Relaxed structures: amorphous C81Si19 at 2.140 g/cm³

A learned potential made each cell by melting and quenching, and DFT then relaxed it at 0 K.

A cell of the glass, at a fixed density (C81Si19), relaxed in r2SCAN+rVV10:
100
Lattice="10.5342 0 0 0 10.5342 0 0 0 10.5342" pbc="T T T"
Si 4.077 3.118 0.16
C 3.898 1.138 0.323
C 7.513 10.213 0.476
C 5.294 0.752 0.698
C 0.054 3.019 0.717
Si 6.369 3.235 0.676
C 1.855 7.255 0.78
C 2.693 9.616 0.754
C 2.292 5.878 0.858
C 7.893 7.816 1.029
C 7.453 5.463 1.226
C 3.239 0.226 1.371
Si 7.819 1.214 1.43
C 2.428 8.418 1.421
C 7.806 9.122 1.553
C 5.947 1.556 1.735
C 3.649 3.909 1.816
C 3.03 5.231 1.926
C 7.611 6.701 1.863
C 10.436 2.712 1.977
C 7.031 4.342 2.007
C 9.055 0.985 2.74
C 3.43 0.144 2.765
C 2.661 8.356 2.81
C 4.188 3.211 2.932
C 8.209 9.194 2.936
C 5.17 1.987 3.032
C 9.865 2.186 3.054
C 3.135 5.869 3.246
C 7.631 6.763 3.283
C 7.044 4.348 3.416
C 2.92 9.572 3.445
C 8.925 10.362 3.467
C 2.897 7.209 3.603
C 4.306 0.853 3.695
C 8.193 7.982 3.798
C 7.381 5.598 4.116
Si 6.588 2.623 4.213
C 4.005 3.761 4.235
C 3.574 5.059 4.355
Si 10.182 2.661 4.808
C 3.088 9.694 4.93
C 9.401 10.273 4.87
C 4.117 0.319 4.992
C 8.998 7.795 4.975
C 9.859 8.922 5.297
Si 3.177 7.801 5.366
C 10.24 0.845 5.504
C 1.642 9.947 5.451
Si 7.799 0.905 5.551
C 1.28 3.087 5.612
C 7.673 5.675 5.583
C 0.706 8.813 5.598
C 1.153 0.666 5.656
Si 4.992 3.106 5.743
C 8.925 6.54 5.783
C 1.887 1.875 5.908
C 1.385 7.608 5.91
Si 3.872 5.738 6.061
C 9.255 1.837 6.242
C 0.881 6.437 6.467
Si 4.884 0.855 6.66
C 6.949 4.966 6.652
C 9.989 6.12 6.662
C 1.596 3.982 6.783
C 5.42 4.648 6.764
C 6.673 0.313 6.865
C 1.966 5.44 6.909
Si 2.786 2.639 7.431
C 9.272 2.401 7.65
C 9.664 5.156 7.812
Si 0.174 3.648 7.943
Si 8.081 4.092 7.887
C 6.873 10.396 8.15
Si 4.414 4.078 8.416
C 4.474 0.417 8.487
Si 2.81 5.728 8.604
C 3.282 7.462 8.709
C 9.357 1.395 8.925
Si 0.582 0.802 8.999
C 2.198 1.727 8.998
C 5.692 10.489 9.037
C 9.85 5.915 9.082
C 3.114 8.605 9.109
Si 8.404 10.243 9.294
C 3.303 0.644 9.463
C 1.042 9.765 9.541
C 9.362 8.689 9.683
C 7.716 3.919 9.802
C 0.513 6.159 9.788
C 8.674 6.312 9.849
C 2.555 9.763 9.794
C 0.199 8.639 9.867
Si 1.358 3.338 9.97
C 1.713 5.247 10.139
C 8.546 7.62 10.318
Si 8.929 2.594 10.413
C 7.878 5.27 10.421
C 0.792 7.399 10.41
C 6.05 10.452 10.463

A cell of the glass, at a fixed density (C81Si19), relaxed in r2SCAN+rVV10:
100
Lattice="10.5342 0 0 0 10.5342 0 0 0 10.5342" pbc="T T T"
C 4.173 1.229 0.025
C 3.226 1.921 0.406
C 1.114 3.262 0.532
Si 6.32 9.006 0.532
C 10.129 3.248 0.638
C 0.979 10.389 0.716
C 1.912 2.204 0.839
C 8.885 8.271 0.753
C 10.261 8.175 1.335
C 6.853 0.96 1.364
C 7.724 3.291 1.409
C 6.613 7.421 1.426
C 0.803 9.082 1.423
C 1.432 0.945 1.475
C 8.061 7.362 1.527
C 9.235 3.015 1.635
Si 5.259 6.162 1.691
C 6.412 10.241 1.908
C 7.071 2.069 2.124
C 10.178 7.145 2.352
Si 6.972 4.682 2.509
C 8.855 6.658 2.46
C 1.732 8.876 2.544
C 9.888 2.411 2.827
Si 10.14 0.561 2.863
C 1.649 0.755 2.902
Si 5.882 7.855 3.197
C 6.09 9.76 3.211
C 2.227 10.003 3.21
C 0.682 6.822 3.27
C 1.773 7.721 3.349
C 6.671 2.245 3.508
C 8.309 5.707 3.451
C 10.427 3.159 3.831
C 6.359 3.56 3.773
C 1.873 1.574 4.075
C 0.651 5.718 4.149
Si 9.643 4.728 4.384
C 2.698 7.611 4.44
C 2.834 10.012 4.482
C 6.121 10.404 4.479
C 6.558 1.246 4.616
C 1.133 2.782 4.668
C 1.884 5.305 4.713
Si 7.082 6.578 4.785
C 3.419 8.759 4.923
C 2.438 0.749 5.047
C 2.885 6.312 4.996
C 2.108 3.96 5.106
Si 6.115 4.42 5.312
C 4.604 8.526 5.696
C 5.761 9.624 5.814
C 6.688 1.732 5.938
C 3.202 3.652 5.935
C 3.974 6.069 5.873
C 0.867 2.192 6.012
C 4.323 4.628 6.189
C 4.791 7.187 6.231
C 2.129 1.39 6.411
Si 8.887 3.382 6.415
C 6.992 3.116 6.469
Si 7.192 8.354 6.484
C 3.302 2.346 6.583
C 10.276 2.071 6.77
Si 10.463 9.658 6.813
Si 5.74 0.621 7.077
C 4.466 1.989 7.201
C 8.774 8.848 7.361
Si 5.426 3.541 7.55
C 1.592 0.68 7.639
C 0.139 0.956 7.74
Si 5.764 7.204 7.897
C 9.678 7.718 7.923
C 0.496 8.269 7.911
C 9.427 6.393 8.439
C 1.689 7.671 8.49
C 6.795 5.824 8.664
C 2.005 0.026 8.804
C 6.392 0.279 8.776
C 8.177 5.56 8.847
C 0.141 5.833 8.829
C 3.053 8.292 8.75
Si 8.04 9.853 8.761
C 3.198 9.659 8.938
C 1.462 6.379 8.966
C 4.241 7.397 8.969
C 10.313 0.701 9.164
C 8.945 0.717 9.532
Si 5.834 4.484 9.579
C 0.192 4.676 9.552
C 8.387 4.335 9.678
Si 4.816 10.244 9.72
C 0.903 0.138 9.779
C 2.28 5.468 9.836
Si 7.332 1.453 10.069
C 9.659 4.005 10.05
Si 4.026 5.962 10.102
C 1.421 4.417 10.201
C 7.32 3.461 10.376
C 8.131 9.012 10.371

A cell of the glass, at a fixed density (C81Si19), relaxed in r2SCAN+rVV10:
100
Lattice="10.5342 0 0 0 10.5342 0 0 0 10.5342" pbc="T T T"
C 1.121 3.731 0.008
C 7.788 10.374 0.021
Si 4.073 6.56 0.082
C 1.913 4.903 0.192
C 5.885 6.632 0.262
Si 9.391 9.395 0.301
C 8.423 7.833 0.366
C 5.187 0.677 0.532
Si 3.755 1.799 0.539
C 0.098 3.438 1.004
C 1.403 5.887 1.15
C 7.453 0.417 1.266
C 6.13 0.856 1.62
C 1.023 1.307 1.626
C 10.368 2.139 1.595
C 0.101 5.757 1.643
C 6.394 6.948 1.56
C 7.785 7.283 1.564
C 9.99 4.504 1.665
C 2.151 6.869 1.849
C 3.55 6.926 1.759
C 9.561 9.973 2.059
C 8.562 0.52 2.348
C 9.167 1.929 2.289
C 10.015 6.838 2.292
C 3.319 1.728 2.38
C 8.602 6.711 2.53
C 8.916 4.326 2.587
C 1.989 1.421 2.719
C 0.183 7.95 2.666
C 8.457 3.018 2.849
C 1.556 7.758 2.759
C 5.772 1.421 2.918
C 5.7 6.972 2.882
C 4.284 7.29 2.855
C 8.203 5.447 3.116
C 10.046 9.187 3.06
C 4.464 2.016 3.278
C 7.976 0.403 3.716
C 7.351 2.86 3.724
C 7.048 5.288 3.911
C 2.25 8.174 3.925
C 6.894 1.432 4.023
C 3.612 7.742 4.027
C 6.196 6.505 4.124
C 6.618 3.955 4.216
C 4.26 2.849 4.416
C 9.747 9.365 4.444
Si 1.726 1.484 4.649
C 8.559 10.175 4.687
C 5.4 3.598 5.099
C 1.551 8.596 5.092
C 4.324 7.779 5.229
C 3.013 2.722 5.284
C 0.083 8.734 5.377
C 5.496 6.878 5.481
C 6.565 1.328 5.592
C 3.255 1.247 5.833
Si 4.911 0.482 6.078
C 6.085 2.657 6.127
Si 4.722 5.118 6.188
C 3.806 8.663 6.194
C 2.363 8.89 6.245
Si 8.247 0.369 6.335
Si 10.519 1.209 6.41
C 3.012 5.527 6.464
Si 2.1 4.007 6.71
C 10.225 8.101 6.66
C 6.234 7.278 6.813
C 0.366 6.87 6.946
C 4.824 9.356 7.04
C 0.242 4.411 7.203
Si 2.2 6.942 7.167
C 10.131 5.678 7.292
C 6.31 3.164 7.384
C 6.055 8.563 7.387
Si 1.277 10.073 7.419
C 9.104 8.38 7.541
C 8.261 9.495 7.617
Si 2.891 1.2 7.69
C 5.542 4.399 7.823
C 8.811 5.961 7.924
Si 6.793 5.86 8.033
C 7.443 2.739 8.116
Si 10.355 2.868 8.11
C 2.496 2.92 8.306
C 6.996 9.312 8.339
C 8.728 7.271 8.419
C 8.592 2.686 8.565
Si 4.099 10.023 8.708
Si 4.001 3.79 9.138
Si 2.791 8.101 9.287
C 1.284 2.757 9.398
C 6.754 10.033 9.562
C 6.749 6.6 9.692
C 7.947 7.338 9.702
Si 0.93 9.525 9.665
C 5.446 10.445 9.928
C 3.176 5.083 10.082
Si 1.673 1.108 10.423

A cell of the glass, at a fixed density (C81Si19), relaxed in r2SCAN+rVV10:
100
Lattice="10.5342 0 0 0 10.5342 0 0 0 10.5342" pbc="T T T"
Si 3.225 6.968 0.034
C 3.264 2.719 0.52
C 8.244 8.236 0.462
Si 5.204 0.394 0.608
C 6.678 6.372 0.688
C 4.543 2.229 0.8
C 9.381 9.169 0.889
Si 9.126 0.53 1.054
C 9.284 4.527 1.07
C 0.528 2.442 1.198
C 8.128 3.757 1.205
C 7.292 7.53 1.242
C 5.532 3.192 1.293
C 2.717 3.725 1.448
C 4.985 4.562 1.474
C 5.657 5.796 1.509
C 3.612 4.755 1.817
C 0.032 1.35 1.884
C 1.481 3.202 1.977
Si 0.564 6.457 1.976
C 10.044 4.899 2.216
C 3.484 6.214 2.182
Si 6.939 0.725 2.256
C 4.898 6.73 2.301
C 6.391 2.667 2.475
C 7.703 3.338 2.498
Si 9.763 8.346 2.547
C 6.98 7.948 2.614
C 2.339 6.915 2.757
C 5.559 7.791 2.986
C 0.742 1.347 3.127
C 1.435 2.634 3.275
C 8.075 8.445 3.37
C 9.705 4.364 3.494
C 8.507 3.58 3.658
C 2.506 7.94 3.677
Si 5.414 1.69 3.814
Si 0.971 9.035 3.907
C 0.975 0.339 4.017
C 5.022 8.373 4.243
C 2.096 2.949 4.471
C 3.673 8.164 4.638
C 10.377 4.841 4.674
Si 7.393 1.382 4.944
Si 7.67 9.382 4.894
C 8.172 3.152 5.035
C 2.302 4.279 5.026
C 1.223 5.194 5.005
C 5.925 8.908 5.209
C 1.52 0.71 5.267
C 2.22 1.926 5.408
C 0.376 8.632 5.584
C 9.434 5.173 5.69
C 1.421 6.44 5.676
C 0.212 7.242 5.769
C 8.47 4.124 6.035
C 3.261 4.462 6.088
C 9.556 6.579 6.07
C 3.474 8.034 6.074
C 2.648 6.798 6.321
C 1.098 0.077 6.428
C 0.006 9.652 6.431
C 3.042 2.079 6.537
C 5.677 9.026 6.609
C 8.224 8.803 6.699
C 3.76 3.316 6.753
C 3.448 5.685 6.802
C 8.5 7.279 6.796
C 4.431 8.511 7.06
C 9.352 9.664 7.166
C 6.975 9.422 7.352
C 3.052 1.116 7.509
C 1.783 0.367 7.658
C 7.986 6.45 7.748
C 4.578 3.385 7.883
Si 8.139 4.604 7.915
C 4.358 5.755 7.94
C 8.9 0.058 8.114
C 7.411 10.478 8.187
C 5.136 4.616 8.332
C 4.209 8.207 8.508
C 0.791 1.01 8.683
C 9.806 0.917 8.835
Si 4.155 1.787 8.793
C 4.201 6.888 8.882
C 7.666 6.864 9.079
C 6.425 4.688 9.181
Si 1.529 9.774 9.189
Si 6.373 1.094 9.278
C 1.319 2.012 9.569
C 8.448 7.872 9.672
Si 10.246 8.399 9.837
C 2.66 2.168 9.896
Si 10.026 4.445 9.863
C 6.861 6.006 9.852
C 9.511 1.602 10.025
Si 3.662 9.255 10.091
Si 0.937 6.388 10.215
C 0.149 2.562 10.314
Si 6.846 3.248 10.388
